Relaxed point defects in BiSb7Te12 (C2/m)

Each is one defect in a periodic cell, named by the atoms that it adds and removes. Nearby atoms may have rearranged, and its site needn't be the most stable one. Unless it was free, the lattice is the bulk crystal's, which may come from another functional.

One Sb vacancy (Bi4Sb27Te48, charge -1), loosely relaxed in r2SCAN+rVV10:
79
Lattice="-2.4927 8.5956 -10.3441 -2.4927 -8.5956 -10.3441 -14.8992 0 0.0075" pbc="T T T"
Bi -7.484 -0.083 -18.751
Sb -14.927 -0.002 -18.719
Te -6.204 -2.178 -16.965
Te -13.69 -2.13 -16.98
Te -17.412 0.004 -17.022
Te -10.027 0.06 -16.966
Te -13.711 2.155 -17.021
Te -6.2 2.24 -16.979
Te -8.741 -2.096 -14.071
Te -4.914 0.075 -14.079
Te -8.841 2.469 -14.126
Te -12.405 -4.29 -14.018
Te -4.967 -4.286 -14.033
Te -16.122 -2.122 -14.014
Te -12.422 0.047 -13.995
Te -16.128 2.165 -14.012
Te -12.483 4.273 -13.996
Te -4.925 4.314 -14.043
Te -8.401 5.172 -13.549
Sb -11.152 -6.494 -12.358
Sb -3.675 -6.434 -12.371
Sb -7.507 -4.209 -12.417
Sb -3.77 2.248 -12.42
Sb -10.993 6.199 -12.396
Sb -3.804 6.368 -12.369
Sb -14.915 -4.296 -12.337
Sb -11.187 -2.153 -12.32
Sb -3.726 -2.098 -12.35
Sb -14.92 0.026 -12.289
Bi -7.448 0.164 -12.292
Sb -11.256 2.158 -12.267
Sb -14.979 4.323 -12.309
Te -6.262 -6.467 -10.452
Te -17.369 -8.576 -10.352
Te -9.952 -4.292 -10.388
Te -2.519 -4.284 -10.382
Te -6.247 -2.098 -10.427
Te -9.967 0.048 -10.351
Te -2.502 0.011 -10.365
Te -13.652 -6.436 -10.343
Te -13.677 -2.143 -10.35
Te -13.701 2.175 -10.314
Te -6.251 2.28 -10.336
Te -2.512 4.306 -10.317
Te -13.623 6.421 -10.315
Te -6.255 6.402 -10.311
Te -9.95 8.573 -10.322
Te -9.967 4.264 -10.191
Sb -5.05 0.141 -8.535
Sb -8.768 -6.457 -8.37
Sb -16.155 -6.444 -8.383
Sb -12.454 -4.278 -8.362
Sb -8.71 -2.153 -8.405
Sb -16.202 -2.102 -8.384
Sb -16.085 6.427 -8.393
Bi -12.453 0.015 -8.301
Sb -8.662 2.138 -8.302
Sb -16.186 2.198 -8.31
Sb -12.303 4.283 -8.346
Sb -4.965 4.357 -8.296
Sb -8.708 6.45 -8.333
Sb -4.912 -4.229 -8.246
Te -14.909 -4.286 -6.697
Te -7.505 -4.233 -6.714
Te -3.773 -2.101 -6.675
Te -7.419 -0.058 -6.674
Te -3.802 2.127 -6.683
Te -11.156 -2.215 -6.637
Te -15.034 -0.004 -6.61
Te -11.138 2.189 -6.577
Te -14.981 4.299 -6.644
Te -7.467 4.292 -6.616
Te -13.69 -2.199 -3.695
Te -9.748 -0.088 -3.715
Te -6.166 2.132 -3.658
Te -13.645 2.205 -3.727
Te -2.497 -0.015 -3.648
Bi -12.33 -0.045 -2.004
Sb -4.878 0.091 -1.815

One Sb vacancy (Bi4Sb27Te48, charge +1), loosely relaxed in r2SCAN+rVV10:
79
Lattice="-2.4927 8.5956 -10.3441 -2.4927 -8.5956 -10.3441 -14.8992 0 0.0075" pbc="T T T"
Te -19.833 0.063 -20.567
Sb -14.937 -0.01 -18.732
Bi -7.536 -0.029 -18.649
Te -13.712 -2.142 -17.01
Te -17.42 -0.026 -17.029
Te -13.687 2.156 -17.035
Te -6.176 2.192 -16.983
Te -6.21 -2.225 -16.95
Te -10.062 -0.029 -16.923
Te -4.884 0.002 -14.056
Te -8.729 2.226 -14.059
Te -4.983 4.347 -14.066
Te -12.451 -4.264 -14.009
Te -4.956 -4.301 -14.035
Te -8.761 -2.184 -14.034
Te -16.146 -2.138 -14.019
Te -12.425 0.016 -14.005
Te -16.147 2.168 -14.029
Te -12.41 4.296 -14.003
Sb -7.428 -4.283 -12.411
Sb -14.938 4.296 -12.353
Sb -7.461 4.29 -12.373
Sb -3.789 6.35 -12.415
Sb -11.198 -6.467 -12.343
Sb -3.739 -6.406 -12.31
Sb -14.931 -4.3 -12.341
Sb -11.243 -2.134 -12.295
Sb -3.699 -2.123 -12.325
Sb -14.895 0.011 -12.309
Bi -7.443 0.014 -12.322
Sb -3.675 2.057 -12.261
Sb -11.199 2.166 -12.304
Sb -11.169 6.437 -12.308
Te -13.664 -6.458 -10.39
Te -2.519 0.037 -10.42
Te -9.942 -8.58 -10.334
Te -6.237 -6.407 -10.308
Te -9.975 -4.303 -10.263
Te -2.488 -4.261 -10.302
Te -13.72 -2.163 -10.327
Te -6.216 -2.163 -10.33
Te -9.94 -0.003 -10.33
Te -13.676 2.153 -10.345
Te -6.216 2.194 -10.338
Te -9.941 4.301 -10.33
Te -2.499 4.316 -10.334
Te -13.66 6.432 -10.33
Te -6.234 6.453 -10.332
Sb -16.215 -6.556 -8.465
Sb -12.246 -4.278 -8.459
Sb -4.953 0.006 -8.426
Sb -16.177 2.12 -8.38
Sb -8.672 2.158 -8.354
Sb -8.725 6.43 -8.356
Sb -8.675 -6.472 -8.299
Sb -4.928 -4.318 -8.345
Sb -8.615 -2.123 -8.317
Bi -12.423 -0.011 -8.341
Sb -12.389 4.279 -8.336
Sb -4.96 4.296 -8.327
Sb -16.118 6.365 -8.313
Te -16.074 -2.339 -8.052
Te -3.712 -2.123 -6.654
Te -7.408 0.016 -6.66
Te -3.758 2.14 -6.681
Te -14.918 4.234 -6.651
Te -7.485 4.29 -6.656
Te -7.431 -4.28 -6.643
Te -11.126 -2.236 -6.648
Te -15.013 -0.047 -6.6
Te -11.152 2.199 -6.614
Te -13.73 -2.273 -3.772
Te -6.179 -2.101 -3.658
Te -9.836 -0.002 -3.734
Te -13.713 2.2 -3.717
Te -6.198 2.171 -3.665
Te -2.478 0.056 -3.639
Bi -12.387 -0.027 -2.047
Sb -4.957 0.006 -1.925

One Sb vacancy (Bi4Sb27Te48, charge -3), relaxed in HSE06:
79
Lattice="-2.4927 8.5956 -10.3441 -2.4927 -8.5956 -10.3441 -14.8992 0 0.0075" pbc="T T T"
Sb -14.919 -0.007 -18.793
Bi -7.445 0.034 -18.745
Te -6.175 -2.236 -17.053
Te -13.676 -2.147 -17.091
Te -17.396 -0.022 -17.098
Te -10.039 -0.002 -17.052
Te -13.674 2.121 -17.074
Te -6.15 2.264 -17
Te -8.731 -2.221 -14.028
Te -4.864 -0.019 -13.981
Te -8.744 2.21 -14.027
Te -12.419 4.279 -13.961
Te -5 4.321 -13.998
Te -12.428 -4.275 -13.934
Te -4.945 -4.276 -13.946
Te -16.127 -2.137 -13.936
Te -12.44 -0.004 -13.921
Te -16.115 2.105 -13.94
Sb -7.529 -4.257 -12.355
Sb -14.957 4.286 -12.351
Sb -7.415 4.268 -12.383
Sb -11.16 -6.434 -12.318
Sb -14.971 -4.311 -12.308
Sb -3.729 -2.15 -12.275
Bi -7.487 -0.034 -12.321
Sb -11.202 2.157 -12.289
Sb -11.104 6.45 -12.328
Sb -3.767 6.422 -12.329
Sb -3.707 -6.322 -12.21
Sb -11.337 -2.163 -12.17
Sb -14.909 -0.008 -12.234
Sb -3.684 2.032 -12.197
Te -6.219 -6.45 -10.377
Te -13.65 -6.445 -10.35
Te -17.387 -4.292 -10.357
Te -9.927 -4.305 -10.364
Te -13.683 -2.171 -10.355
Te -2.504 0.008 -10.357
Te -6.207 2.179 -10.381
Te -17.394 4.305 -10.366
Te -6.209 6.44 -10.355
Te -6.221 -2.165 -10.331
Te -9.951 0.002 -10.34
Te -13.678 2.166 -10.341
Te -9.944 4.308 -10.348
Te -13.664 6.439 -10.345
Sb -8.717 -6.432 -8.382
Sb -8.727 -2.167 -8.39
Sb -8.682 2.147 -8.4
Sb -12.379 4.291 -8.378
Sb -4.911 4.272 -8.386
Sb -16.124 6.432 -8.422
Sb -8.699 6.449 -8.41
Sb -16.067 -6.367 -8.325
Sb -12.5 -4.308 -8.258
Sb -4.895 -4.211 -8.267
Sb -4.945 -0.1 -8.348
Bi -12.574 -0.007 -8.295
Sb -16.112 2.087 -8.27
Te -7.446 4.284 -6.757
Te -14.884 -4.335 -6.729
Te -7.494 -4.3 -6.735
Te -3.797 -2.132 -6.709
Te -15.019 0.039 -6.654
Te -7.494 -0.009 -6.749
Te -3.737 2.103 -6.699
Te -11.127 2.224 -6.696
Te -14.901 4.325 -6.732
Te -11.198 -2.233 -6.641
Te -13.71 -2.227 -3.697
Te -9.824 0.023 -3.668
Te -13.69 2.262 -3.667
Te -6.214 -2.139 -3.641
Te -2.493 -0.002 -3.645
Te -6.186 2.165 -3.636
Bi -12.413 0.01 -1.986
Sb -4.867 0.024 -1.966
Te -14.896 -0.01 -0.02
Te -7.448 -0.007 -0.007

One Sb vacancy (Bi4Sb27Te48, charge -2, atomic moments summing to 0.7 μB), relaxed in HSE06:
79
Lattice="-2.4927 8.5956 -10.3441 -2.4927 -8.5956 -10.3441 -14.8992 0 0.0075" pbc="T T T"
Sb -14.92 -0.007 -18.79
Bi -7.444 0.033 -18.75
Te -13.678 -2.145 -17.084
Te -17.396 -0.026 -17.087
Te -13.665 2.117 -17.058
Te -6.172 -2.231 -17.046
Te -10.028 -0.003 -17.048
Te -6.148 2.26 -16.993
Te -4.945 -4.277 -13.951
Te -8.735 -2.222 -14.028
Te -4.864 -0.023 -13.981
Te -8.75 2.206 -14.035
Te -12.425 4.281 -13.975
Te -5.009 4.316 -14.01
Te -12.433 -4.277 -13.937
Te -16.13 -2.134 -13.943
Te -12.44 -0.012 -13.925
Te -16.108 2.093 -13.946
Sb -7.527 -4.258 -12.362
Sb -14.956 4.283 -12.364
Sb -7.417 4.269 -12.4
Sb -11.157 -6.437 -12.326
Sb -14.976 -4.309 -12.316
Sb -3.725 -2.148 -12.275
Bi -7.487 -0.035 -12.323
Sb -11.199 2.157 -12.299
Sb -11.104 6.448 -12.339
Sb -3.764 6.418 -12.35
Sb -3.703 -6.317 -12.21
Sb -11.339 -2.169 -12.167
Sb -14.903 -0.008 -12.238
Sb -3.679 2.026 -12.199
Te -6.223 -6.457 -10.382
Te -13.646 -6.445 -10.355
Te -17.391 -4.298 -10.358
Te -9.92 -4.307 -10.366
Te -2.505 0.009 -10.357
Te -6.207 2.191 -10.389
Te -17.395 4.312 -10.373
Te -6.213 6.438 -10.355
Te -9.943 8.585 -10.351
Te -13.677 -2.176 -10.345
Te -6.221 -2.163 -10.333
Te -9.945 0.004 -10.343
Te -13.68 2.169 -10.344
Te -9.948 4.31 -10.349
Te -13.662 6.44 -10.348
Sb -8.72 -6.437 -8.373
Sb -8.73 -2.169 -8.385
Sb -8.685 2.152 -8.392
Sb -12.377 4.295 -8.371
Sb -4.91 4.278 -8.382
Sb -16.131 6.435 -8.419
Sb -8.7 6.45 -8.404
Sb -16.068 -6.374 -8.315
Sb -4.902 -4.211 -8.25
Sb -4.955 -0.091 -8.338
Bi -12.573 -0.004 -8.295
Sb -16.115 2.102 -8.255
Sb -12.495 -4.313 -8.244
Te -14.873 -4.35 -6.712
Te -7.498 -4.304 -6.72
Te -3.798 -2.125 -6.704
Te -7.496 -0.002 -6.737
Te -3.74 2.106 -6.685
Te -11.119 2.228 -6.69
Te -14.901 4.336 -6.719
Te -7.436 4.288 -6.749
Te -11.196 -2.231 -6.635
Te -15.016 0.052 -6.646
Te -13.712 -2.227 -3.706
Te -6.226 -2.14 -3.657
Te -9.828 0.02 -3.678
Te -2.497 0.001 -3.657
Te -13.692 2.268 -3.668
Te -6.183 2.164 -3.645
Bi -12.413 0.011 -1.99
Sb -4.861 0.02 -1.981
Te -14.897 -0.014 -0.025

One Sb vacancy (Bi4Sb27Te48, charge -1), relaxed in HSE06:
79
Lattice="-2.4927 8.5956 -10.3441 -2.4927 -8.5956 -10.3441 -14.8992 0 0.0075" pbc="T T T"
Sb -14.961 0.023 -18.744
Bi -7.531 0.021 -18.66
Te -13.699 -2.153 -17.066
Te -17.403 0.029 -17.072
Te -13.741 2.205 -17.067
Te -6.182 -2.235 -16.979
Te -10.096 0.005 -17.003
Te -6.165 2.283 -17.028
Te -12.419 -4.288 -13.985
Te -4.926 -4.31 -13.969
Te -8.669 -2.229 -14.037
Te -16.124 -2.144 -14.01
Te -12.426 0.016 -13.979
Te -4.854 0.014 -14.004
Te -8.713 2.238 -14.003
Te -4.986 4.358 -13.977
Te -16.126 2.172 -13.934
Te -12.411 4.293 -13.948
Sb -3.829 6.444 -12.452
Sb -14.943 -4.311 -12.369
Sb -3.736 -2.139 -12.403
Sb -11.166 -6.438 -12.325
Sb -7.51 -4.253 -12.335
Sb -11.312 -2.159 -12.25
Sb -14.885 0 -12.301
Bi -7.482 -0.029 -12.293
Sb -11.197 2.166 -12.306
Sb -14.875 4.283 -12.304
Sb -7.452 4.27 -12.304
Sb -11.093 6.453 -12.284
Sb -3.684 -6.28 -12.186
Sb -3.665 1.994 -12.192
Te -13.646 -2.167 -10.457
Te -17.373 -4.252 -10.371
Te -9.917 -4.29 -10.375
Te -6.192 -2.166 -10.375
Te -17.394 -0.012 -10.379
Te -9.943 -0.003 -10.351
Te -9.94 -8.592 -10.341
Te -6.237 -6.459 -10.325
Te -13.633 -6.388 -10.34
Te -13.655 2.102 -10.342
Te -6.219 2.19 -10.341
Te -9.942 4.297 -10.34
Te -13.652 6.442 -10.286
Te -6.189 6.433 -10.287
Te -17.338 -8.482 -10.203
Te -17.35 4.212 -10.216
Sb -16.243 -6.405 -8.566
Sb -16.272 2.204 -8.556
Sb -8.736 -6.407 -8.381
Sb -8.651 -2.155 -8.415
Sb -8.7 2.129 -8.392
Sb -8.734 6.451 -8.376
Sb -12.412 -4.188 -8.336
Sb -4.941 -4.204 -8.253
Bi -12.508 -0.13 -8.323
Sb -4.968 -0.091 -8.338
Sb -12.405 4.265 -8.337
Sb -5.005 4.297 -8.288
Sb -16.075 6.452 -8.276
Te -15.055 -0.926 -6.884
Te -14.887 -3.684 -6.84
Te -7.487 -4.297 -6.725
Te -11.046 -2.23 -6.666
Te -3.849 -2.131 -6.684
Te -7.479 -0.006 -6.741
Te -3.744 2.084 -6.733
Te -11.172 2.165 -6.678
Te -14.916 4.278 -6.729
Te -7.495 4.28 -6.7
Te -9.819 0.011 -3.651
Te -13.648 -2.227 -3.602
Te -6.21 -2.134 -3.594
Te -2.471 -0.024 -3.612
Te -6.156 2.134 -3.609
Te -13.706 2.194 -3.648
Bi -12.347 0.002 -1.943
Sb -4.92 0.034 -1.888

One Sb vacancy (Bi4Sb27Te48, charge +1), relaxed in HSE06:
79
Lattice="-2.4927 8.5956 -10.3441 -2.4927 -8.5956 -10.3441 -14.8992 0 0.0075" pbc="T T T"
Te -19.846 0.063 -20.564
Sb -14.944 -0.062 -18.783
Bi -7.552 -0.04 -18.695
Te -13.719 -2.163 -17.078
Te -17.426 -0.076 -17.084
Te -13.667 2.131 -17.054
Te -6.211 -2.256 -16.995
Te -10.064 -0.048 -16.966
Te -6.184 2.192 -17.041
Te -5.03 4.387 -14.059
Te -4.966 -4.318 -13.993
Te -16.136 -2.158 -13.963
Te -8.756 -2.204 -14.011
Te -4.851 -0.041 -14.021
Te -16.119 2.13 -13.971
Te -8.728 2.241 -14.026
Te -12.465 -4.262 -13.936
Te -12.407 0 -13.938
Te -12.427 4.308 -13.948
Sb -7.446 -4.282 -12.511
Sb -3.792 6.365 -12.471
Sb -14.975 4.284 -12.387
Sb -7.429 4.286 -12.431
Sb -11.221 -6.478 -12.293
Sb -14.918 -4.31 -12.335
Sb -3.67 -2.141 -12.301
Sb -14.839 -0.035 -12.263
Bi -7.412 -0.005 -12.338
Sb -3.622 1.993 -12.258
Sb -11.205 2.176 -12.272
Sb -3.727 -6.359 -12.237
Sb -11.292 -2.141 -12.213
Sb -11.185 6.439 -12.249
Te -2.52 0.03 -10.451
Te -13.661 -6.475 -10.398
Te -13.701 -2.157 -10.361
Te -13.68 2.142 -10.364
Te -6.231 2.21 -10.387
Te -9.946 -8.576 -10.329
Te -6.23 -6.398 -10.268
Te -2.48 -4.257 -10.28
Te -6.221 -2.156 -10.332
Te -9.94 0 -10.334
Te -9.951 4.307 -10.32
Te -2.506 4.302 -10.344
Te -13.673 6.433 -10.326
Te -6.256 6.477 -10.331
Te -9.979 -4.313 -10.227
Sb -16.254 -6.618 -8.466
Sb -4.991 0.015 -8.502
Sb -4.913 -4.37 -8.445
Sb -12.137 -4.297 -8.405
Bi -12.401 -0.014 -8.412
Sb -16.19 2.194 -8.365
Sb -8.643 2.162 -8.399
Sb -12.327 4.261 -8.379
Sb -4.943 4.298 -8.351
Sb -8.706 6.425 -8.398
Sb -8.665 -6.479 -8.269
Sb -8.582 -2.147 -8.326
Sb -16.14 6.338 -8.32
Te -16.2 -2.128 -7.865
Te -7.419 -4.283 -6.684
Te -11.093 -2.234 -6.675
Te -3.803 -2.034 -6.673
Te -7.394 0.022 -6.732
Te -11.133 2.205 -6.688
Te -3.776 2.158 -6.749
Te -14.924 4.226 -6.705
Te -7.473 4.288 -6.722
Te -15.013 0.053 -6.576
Te -13.747 -2.259 -3.733
Te -9.829 0.006 -3.657
Te -6.212 -2.061 -3.599
Te -2.475 0.069 -3.575
Te -13.73 2.227 -3.642
Te -6.218 2.163 -3.631
Bi -12.36 0.003 -1.986
Sb -4.954 -0.017 -1.925

One interstitial Sb atom (Bi4Sb29Te48, charge +1), relaxed in r2SCAN+rVV10:
81
Lattice="-2.4927 8.5956 -10.3441 -2.4927 -8.5956 -10.3441 -14.8992 0 0.0075" pbc="T T T"
Sb -14.946 -0.002 -18.752
Bi -7.526 -0.013 -18.711
Te -17.445 -0.039 -17.064
Te -13.634 2.113 -17.059
Te -6.243 -2.216 -17.002
Te -13.731 -2.137 -17.03
Te -10.086 -0.01 -16.999
Te -6.24 2.234 -17.019
Te -4.93 0.006 -14.16
Te -5.013 -4.306 -14.102
Te -8.804 -2.208 -14.092
Te -8.785 2.231 -14.12
Te -5.036 4.398 -14.052
Te -12.454 -4.268 -14.026
Te -16.137 -2.134 -14.032
Te -12.456 -0.017 -14.015
Te -16.076 2.08 -13.979
Te -12.466 4.252 -14.039
Sb -3.784 -2.152 -12.458
Sb -3.75 2.16 -12.458
Sb -3.774 -6.45 -12.43
Sb -11.203 -6.441 -12.37
Sb -7.526 -4.304 -12.406
Bi -7.487 0.012 -12.419
Sb -7.593 4.307 -12.385
Sb -11.231 6.44 -12.404
Sb -14.936 -4.272 -12.323
Sb -11.23 -2.164 -12.338
Sb -14.898 -0.024 -12.274
Sb -11.224 2.148 -12.348
Sb -14.911 4.247 -12.288
Sb -3.803 6.436 -12.279
Te -2.609 -4.414 -10.481
Te -2.59 0.11 -10.454
Te -2.526 -8.551 -10.372
Te -6.278 -6.501 -10.448
Te -9.953 -4.311 -10.386
Te -6.256 -2.162 -10.431
Te -9.946 0.006 -10.381
Te -6.261 2.232 -10.447
Te -2.524 4.248 -10.367
Te -9.992 4.316 -10.393
Te -6.292 6.432 -10.368
Te -13.654 -6.406 -10.336
Te -13.67 2.14 -10.336
Te -13.673 6.435 -10.346
Te -13.728 -2.163 -10.25
Sb -16.484 -2.157 -8.803
Sb -5.111 -4.41 -8.481
Sb -5.144 0.095 -8.535
Sb -16.175 -6.485 -8.4
Sb -8.732 -6.48 -8.434
Sb -8.708 -2.166 -8.427
Sb -16.199 2.208 -8.383
Sb -8.715 2.187 -8.442
Sb -12.419 4.299 -8.351
Sb -5.005 4.313 -8.361
Sb -16.18 6.437 -8.423
Sb -8.755 6.445 -8.377
Sb -12.354 -4.303 -8.334
Bi -12.386 -0.005 -8.349
Te -4.007 -2.145 -6.932
Te -7.508 -4.321 -6.736
Te -7.508 0.015 -6.744
Te -3.809 2.109 -6.73
Te -11.101 2.235 -6.667
Te -7.506 4.289 -6.705
Te -14.96 4.352 -6.707
Te -11.135 -2.219 -6.615
Te -14.642 -4.743 -6.501
Te -14.692 0.484 -6.425
Sb -15.911 -2.12 -5.959
Te -9.88 0.032 -3.757
Te -6.282 -2.137 -3.734
Te -2.549 -0.118 -3.714
Te -6.231 2.127 -3.727
Te -13.635 2.294 -3.683
Te -13.677 -2.215 -3.64
Bi -12.388 0.048 -1.966
Sb -5.059 -0.023 -1.995
Te -7.497 -0.019 -0.052

One interstitial Sb atom (Bi4Sb29Te48, charge +2, atomic moments summing to 0.6 μB), relaxed in r2SCAN+rVV10:
81
Lattice="-2.4927 8.5956 -10.3441 -2.4927 -8.5956 -10.3441 -14.8992 0 0.0075" pbc="T T T"
Sb -14.968 -0.001 -18.75
Bi -7.532 -0.015 -18.694
Te -17.448 -0.041 -17.059
Te -13.655 2.123 -17.068
Te -6.23 -2.212 -16.993
Te -13.741 -2.143 -17.035
Te -10.088 -0.009 -16.989
Te -6.234 2.225 -17.015
Te -4.909 0.005 -14.154
Te -12.438 -4.27 -14.054
Te -5.002 -4.306 -14.102
Te -8.77 -2.204 -14.1
Te -16.134 -2.133 -14.064
Te -8.772 2.23 -14.11
Te -12.449 -0.012 -14.039
Te -16.091 2.085 -14.004
Te -12.467 4.261 -14.044
Te -5.022 4.377 -14.021
Sb -3.782 -6.448 -12.459
Sb -3.769 -2.156 -12.472
Sb -3.756 2.158 -12.477
Sb -11.203 -6.442 -12.385
Sb -14.924 -4.274 -12.37
Sb -7.523 -4.302 -12.393
Sb -11.211 -2.162 -12.37
Bi -7.478 0.012 -12.407
Sb -11.226 2.146 -12.363
Sb -11.254 6.441 -12.393
Sb -14.89 -0.021 -12.313
Sb -14.915 4.223 -12.29
Sb -7.628 4.312 -12.35
Sb -3.801 6.436 -12.21
Te -2.53 -8.557 -10.367
Te -6.264 -6.487 -10.429
Te -13.66 -6.411 -10.365
Te -2.564 -4.362 -10.445
Te -9.946 -4.31 -10.395
Te -6.238 -2.161 -10.422
Te -9.942 0.01 -10.391
Te -2.558 0.057 -10.426
Te -13.68 2.146 -10.369
Te -6.249 2.224 -10.42
Te -9.998 4.311 -10.391
Te -2.527 4.255 -10.364
Te -13.684 6.433 -10.361
Te -6.3 6.433 -10.355
Te -13.709 -2.166 -10.307
Sb -16.431 -2.157 -8.831
Sb -5.1 -4.409 -8.468
Sb -5.138 0.105 -8.515
Sb -16.182 -6.491 -8.394
Sb -8.733 -6.478 -8.425
Sb -12.344 -4.292 -8.362
Sb -8.693 -2.163 -8.444
Bi -12.382 -0.023 -8.379
Sb -16.211 2.21 -8.377
Sb -8.72 2.186 -8.432
Sb -16.192 6.439 -8.427
Sb -8.761 6.445 -8.356
Sb -12.444 4.297 -8.347
Sb -5.011 4.316 -8.345
Te -3.954 -2.145 -6.918
Te -7.505 -4.317 -6.736
Te -7.508 0.017 -6.74
Te -3.805 2.121 -6.715
Te -11.128 2.218 -6.681
Te -14.966 4.348 -6.706
Te -7.508 4.289 -6.693
Te -14.673 -4.69 -6.562
Te -11.14 -2.218 -6.636
Te -14.732 0.431 -6.485
Sb -15.972 -2.127 -5.788
Te -9.883 0.021 -3.76
Te -6.269 -2.139 -3.719
Te -2.539 -0.09 -3.682
Te -6.218 2.123 -3.715
Te -13.649 2.284 -3.714
Te -13.707 -2.21 -3.641
Sb -5.097 -0.029 -1.955
Bi -12.394 0.068 -1.969
Te -7.502 -0.014 -0.048

One interstitial Sb atom (Bi4Sb29Te48, charge +3), relaxed in HSE06:
81
Lattice="-2.4927 8.5956 -10.3441 -2.4927 -8.5956 -10.3441 -14.8992 0 0.0075" pbc="T T T"
Sb -14.926 -0.015 -18.762
Bi -7.542 -0.011 -18.689
Te -6.107 2.283 -17.205
Te -17.402 0.041 -17.097
Te -13.666 2.139 -17.098
Te -6.23 -2.193 -16.962
Te -13.74 -2.134 -16.996
Te -10.093 0.02 -17.009
Te -8.702 -2.181 -14.071
Te -12.34 -4.294 -14.042
Te -4.936 -4.299 -14.045
Te -16.087 -2.128 -14.029
Te -4.833 0.024 -14.024
Te -12.423 0.05 -13.926
Te -16.163 2.142 -13.931
Te -12.521 4.284 -13.891
Te -8.825 2.291 -13.824
Te -5.052 4.296 -13.751
Sb -14.853 -4.306 -12.476
Sb -11.093 -6.47 -12.38
Sb -3.701 -6.424 -12.397
Sb -7.446 -4.283 -12.388
Sb -11.115 -2.159 -12.38
Sb -3.67 -2.166 -12.397
Bi -7.385 -0.007 -12.351
Sb -14.901 -0.021 -12.264
Sb -15.049 4.298 -12.292
Sb -3.674 2.044 -12.22
Sb -11.422 2.177 -12.155
Sb -11.401 6.405 -12.186
Sb -3.729 6.507 -12.198
Sb -7.587 4.301 -11.959
Te -13.597 -6.449 -10.386
Te -6.213 -6.449 -10.435
Te -17.287 -4.301 -10.447
Te -9.892 -4.301 -10.422
Te -13.622 -2.153 -10.385
Te -6.194 -2.14 -10.425
Te -2.498 -8.585 -10.343
Te -17.38 -0.025 -10.342
Te -9.944 0.012 -10.343
Te -13.741 2.144 -10.296
Te -6.225 2.148 -10.259
Te -2.546 4.292 -10.266
Te -13.715 6.439 -10.296
Te -6.245 6.454 -10.258
Te -9.951 8.575 -10.34
Te -10.05 4.293 -10.234
Sb -4.849 -4.299 -8.732
Sb -8.76 -6.545 -8.477
Sb -15.917 -6.418 -8.513
Sb -15.936 -2.19 -8.509
Sb -8.709 -2.087 -8.48
Sb -12.292 -4.297 -8.384
Bi -12.425 0.007 -8.351
Sb -5.074 0.041 -8.397
Sb -16.246 2.128 -8.293
Sb -8.741 2.172 -8.305
Sb -4.996 4.313 -8.295
Sb -16.219 6.437 -8.306
Sb -8.765 6.433 -8.285
Sb -12.481 4.292 -8.209
Te -7.386 -4.308 -6.936
Te -3.675 -2.193 -6.92
Te -14.816 -4.312 -6.788
Te -11.097 -2.24 -6.699
Te -15.017 -0.067 -6.696
Te -7.496 -0.03 -6.722
Te -3.805 2.108 -6.673
Te -11.188 2.205 -6.592
Te -14.995 4.294 -6.639
Te -7.504 4.288 -6.645
Sb -4.97 -4.238 -5.174
Te -6.141 2.117 -3.664
Te -13.655 2.211 -3.749
Te -13.754 -2.233 -3.63
Te -9.834 -0.057 -3.643
Te -2.455 -0.026 -3.619
Te -6.265 -2.186 -3.43
Bi -12.422 0.005 -1.982
Sb -4.879 0.039 -1.935

One interstitial Sb atom (Bi4Sb29Te48, charge +2, atomic moments summing to 0.6 μB), relaxed in HSE06:
81
Lattice="-2.4927 8.5956 -10.3441 -2.4927 -8.5956 -10.3441 -14.8992 0 0.0075" pbc="T T T"
Sb -14.976 -0.003 -18.782
Bi -7.534 -0.022 -18.724
Te -13.737 -2.142 -17.091
Te -17.437 -0.038 -17.113
Te -13.674 2.124 -17.121
Te -6.23 2.232 -17.071
Te -6.216 -2.229 -17.04
Te -10.101 -0.01 -17.042
Te -4.903 0 -14.102
Te -8.784 2.245 -14.058
Te -12.444 -4.28 -14.003
Te -4.997 -4.29 -14.047
Te -8.795 -2.225 -14.046
Te -16.129 -2.133 -14.011
Te -12.447 -0.009 -13.984
Te -16.092 2.092 -13.968
Te -12.469 4.265 -13.997
Te -5.004 4.38 -13.975
Sb -3.781 -6.449 -12.451
Sb -3.762 -2.151 -12.457
Sb -3.752 2.165 -12.474
Sb -11.203 -6.448 -12.36
Sb -14.929 -4.283 -12.365
Sb -7.536 -4.302 -12.37
Sb -11.22 -2.17 -12.355
Bi -7.483 0.01 -12.376
Sb -11.249 6.441 -12.379
Sb -14.886 -0.014 -12.292
Sb -11.233 2.156 -12.341
Sb -14.925 4.222 -12.287
Sb -7.64 4.305 -12.332
Sb -3.8 6.431 -12.216
Te -2.523 -8.553 -10.363
Te -6.259 -6.486 -10.426
Te -13.663 -6.425 -10.37
Te -2.563 -4.355 -10.435
Te -9.944 -4.311 -10.396
Te -6.24 -2.158 -10.42
Te -9.945 0.01 -10.391
Te -2.551 0.053 -10.407
Te -13.686 2.154 -10.371
Te -6.244 2.212 -10.425
Te -2.516 4.249 -10.36
Te -9.989 4.313 -10.4
Te -13.685 6.438 -10.367
Te -6.29 6.434 -10.363
Te -13.726 -2.161 -10.297
Sb -16.456 -2.157 -8.852
Sb -5.103 -4.407 -8.47
Sb -8.689 -2.168 -8.474
Sb -5.148 0.099 -8.53
Sb -8.719 2.192 -8.452
Sb -16.178 -6.491 -8.404
Sb -8.743 -6.48 -8.441
Sb -12.348 -4.292 -8.368
Bi -12.387 -0.026 -8.399
Sb -16.213 2.218 -8.382
Sb -12.439 4.3 -8.362
Sb -5.006 4.32 -8.362
Sb -16.184 6.43 -8.447
Sb -8.755 6.446 -8.375
Te -3.949 -2.147 -6.948
Te -7.507 -4.323 -6.789
Te -7.516 0.019 -6.799
Te -3.81 2.134 -6.773
Te -11.125 -2.236 -6.697
Te -11.13 2.237 -6.731
Te -14.947 4.342 -6.747
Te -7.501 4.294 -6.745
Te -14.666 -4.671 -6.584
Te -14.72 0.428 -6.491
Sb -15.957 -2.113 -5.794
Te -6.264 -2.14 -3.657
Te -9.87 0.023 -3.71
Te -6.221 2.125 -3.657
Te -13.662 2.29 -3.689
Te -13.739 -2.222 -3.605
Te -2.518 -0.104 -3.631
Bi -12.396 0.065 -1.954
Sb -5.099 -0.024 -1.925
Te -7.491 -0.015 -0.054
